Relaxed structures: BaPdGe

Films of BaPdGe with (001) faces were cut to different thicknesses. Each has the bulk's composition, and bare surfaces. Indices refer to the conventional cell of the ordered crystal (P213). The in-plane lattice was held at the bulk's, and all atoms relaxed.

BaPdGe (P213), relaxed in r2SCAN+D3(BJ):
{"group": "P2_13", "cell": {"a": 6.767}, "sites": [["Ba", "4a", 0.1132, 0.1132, 0.1132], ["Ge", "4a", 0.0904, 0.5904, 0.9096], ["Pd", "4a", 0.1584, 0.3416, 0.6584]]}

The (001) surface of BaPdGe (P213), 6.7 Å film, relaxed in r2SCAN:
12
Lattice="6.8064 0 0 0 6.8064 0 0 0 18.512" pbc="T T F"
Ba 2.777 3.936 6.686
Pd 1.11 1.33 6.758
Ge 6.151 2.931 7.062
Ge 2.825 0.497 8.179
Ba 6.046 6.087 8.238
Pd 4.466 2.234 8.659
Pd 2.34 5.638 9.853
Ba 0.76 2.684 10.274
Ge 3.981 3.9 10.333
Ge 0.655 6.334 11.45
Ba 4.029 0.533 11.826
Pd 5.696 4.733 11.754

The (001) surface of BaPdGe (P213), 6.7 Å film, relaxed in PBEsol:
12
Lattice="6.7355 0 0 0 6.7355 0 0 0 18.512" pbc="T T F"
Ba 2.753 3.898 6.75
Pd 1.091 1.327 6.775
Ge 6.077 2.924 7.064
Ge 2.8 0.485 8.185
Ba 5.991 6.013 8.27
Pd 4.443 2.19 8.677
Pd 2.293 5.558 9.835
Ba 0.745 2.645 10.242
Ge 3.936 3.853 10.327
Ge 0.659 6.292 11.448
Pd 5.645 4.695 11.737
Ba 3.982 0.531 11.762

The (001) surface of BaPdGe (P213), 6.7 Å film, relaxed in r2SCAN+D3(BJ):
12
Lattice="6.7668 0 0 0 6.7668 0 0 0 18.512" pbc="T T F"
Pd 1.109 1.301 6.732
Ba 2.76 3.929 6.674
Ge 6.13 2.916 7.057
Ge 2.809 0.492 8.175
Ba 6.011 6.051 8.242
Pd 4.444 2.227 8.653
Pd 2.323 5.61 9.859
Ba 0.756 2.668 10.27
Ge 3.958 3.876 10.337
Ge 0.637 6.3 11.454
Ba 4.007 0.545 11.838
Pd 5.658 4.685 11.78

The (001) surface of BaPdGe (P213), 10.1 Å film, relaxed in r2SCAN:
18
Lattice="6.8064 0 0 0 6.8064 0 0 0 21.8798" pbc="T T F"
Ba 2.727 3.993 6.646
Pd 1.11 1.337 6.701
Ge 6.138 2.921 7.008
Ge 2.801 0.542 8.181
Ba 6.039 6.089 8.252
Pd 4.438 2.313 8.614
Pd 2.313 5.695 9.892
Ba 0.764 2.646 10.188
Ge 3.999 3.995 10.331
Ge 0.596 6.215 11.549
Ba 4.167 0.757 11.692
Pd 5.716 4.515 11.988
Pd 1.035 1.09 13.265
Ba 2.636 4.12 13.627
Ge 6.204 2.862 13.699
Ge 2.734 0.482 14.872
Pd 4.514 2.066 15.179
Ba 6.131 6.217 15.233

The (001) surface of BaPdGe (P213), 10.1 Å film, relaxed in PBEsol:
18
Lattice="6.7355 0 0 0 6.7355 0 0 0 21.8798" pbc="T T F"
Pd 1.102 1.3 6.702
Ba 2.689 3.951 6.739
Ge 6.097 2.895 7.049
Ge 2.77 0.53 8.205
Ba 5.984 6.018 8.302
Pd 4.407 2.27 8.64
Pd 2.266 5.62 9.892
Ba 0.746 2.609 10.204
Ge 3.951 3.947 10.331
Ge 0.583 6.156 11.549
Ba 4.114 0.759 11.676
Pd 5.633 4.483 11.987
Pd 1.039 1.098 13.239
Ba 2.616 4.086 13.578
Ge 6.138 2.837 13.675
Ge 2.73 0.473 14.83
Ba 6.057 6.152 15.141
Pd 4.469 2.068 15.177

The (001) surface of BaPdGe (P213), 10.1 Å film, relaxed in r2SCAN+D3(BJ):
18
Lattice="6.7668 0 0 0 6.7668 0 0 0 21.8798" pbc="T T F"
Ba 2.71 3.979 6.642
Pd 1.107 1.305 6.679
Ge 6.115 2.902 7.011
Ge 2.782 0.534 8.18
Ba 6.003 6.047 8.264
Pd 4.417 2.296 8.616
Pd 2.291 5.659 9.893
Ba 0.757 2.628 10.188
Ge 3.97 3.964 10.332
Ge 0.587 6.186 11.548
Ba 4.14 0.755 11.691
Pd 5.675 4.491 11.987
Pd 1.033 1.087 13.263
Ba 2.619 4.104 13.616
Ge 6.166 2.85 13.7
Ge 2.732 0.481 14.868
Pd 4.491 2.079 15.201
Ba 6.094 6.172 15.238

The (001) surface of BaPdGe (P213), 13.5 Å film, relaxed in r2SCAN+D3(BJ):
24
Lattice="6.7668 0 0 0 6.7668 0 0 0 25.2475" pbc="T T F"
Ba 2.717 3.986 6.634
Pd 1.11 1.325 6.699
Ge 6.107 2.917 6.984
Ge 2.797 0.533 8.181
Ba 6.009 6.044 8.273
Pd 4.434 2.294 8.606
Pd 2.301 5.634 9.858
Ba 0.764 2.598 10.181
Ge 3.986 3.956 10.312
Ge 0.609 6.149 11.528
Ba 4.144 0.736 11.701
Pd 5.698 4.428 11.978
Pd 1.069 1.044 13.27
Ba 2.623 4.119 13.546
Ge 6.158 2.766 13.719
Ge 2.781 0.573 14.936
Ba 6.003 5.981 15.067
Pd 4.465 2.251 15.39
Pd 2.332 5.678 16.641
Ba 0.757 2.661 16.975
Ge 3.97 3.916 17.067
Ge 0.66 6.301 18.263
Pd 5.657 4.708 18.549
Ba 4.05 0.603 18.613
